Ga2InAsS3 (Cm)

Ga2InAsS3 was built from Ga2AlAsSe3 (Cm; itself a constructed crystal) by replacing Se by S, then replacing Al by In.

The geometry is from r2SCAN (our DFT code, 500 eV cutoff) under symmetry constraints. Single-point runs followed with the hybrid HSE06 (our DFT code). Values from PBEsol (our DFT code) and the machine-learned potential SevenNet-0 follow a separate relaxation.

Computing times, on virtual CPUs of a shared AMD EPYC server
Method | k-points | One run
r2SCAN (our DFT code) | 10×10×6 | 4.7 min on 1 CPU
r2SCAN (GPAW) | 10×10×6 | not given
PBEsol (our DFT code) | 10×10×6 | 2.3 min on 1 CPU
r2SCAN+rVV10 (VASP) | 10×10×6 | not given
MGGAC (VASP) | 10×10×6 | not given
TPSSh (VASP) | 6×6×3 | not given
HSE06 (our DFT code) | 6×6×3 | 89 s on 2 CPUs
SevenNet-0 | n/a | under 1 s on 1 CPU
One run is the wall time to compute the 7-atom cell from scratch, at fixed geometry with those k-points, plus any analysis of its bands, orbitals and charges, which differs between methods.

The formation energy's elemental references include the S8 molecule.

The crystal is monoclinic (Cm). Its primitive cell in fractional coordinates:
a, b, c = 6.899, 6.899, 6.654 Å; α, β, γ = 99.4°, 99.4°, 32.62°
In 0.7724 0.7724 0.2328
Ga 0.9949 0.9949 0.9875
Ga 0.5054 0.5054 0.4996
As 0.571 0.571 0.1799
S 0.8262 0.8262 0.9069
S 0.3306 0.3306 0.4664
S 0.0667 0.0667 0.6854

In has 1 As at 2.63 and 3 S at 2.40 to 2.52 Å.

Property | r2SCAN | HSE06 | PBEsol | SevenNet-0
Band gap (eV) | 0.99 | 1.54 | 0.57 | n/a
Formation energy (eV/atom) | −0.675 | n/a | −0.518 | −0.505
Volume per atom (Å³) | 24.04 | n/a | 23.57 | 24.68
Harmonic-mean electron mass (m_e) | 0.164 | n/a | 0.127 | n/a
Harmonic-mean hole mass (m_e) | 0.75 | n/a | n/a | n/a

In r2SCAN the gap is indirect; the valence edge is mainly S p and As p.

At 0 K, SevenNet-0 finds almost no stiffness against one strain.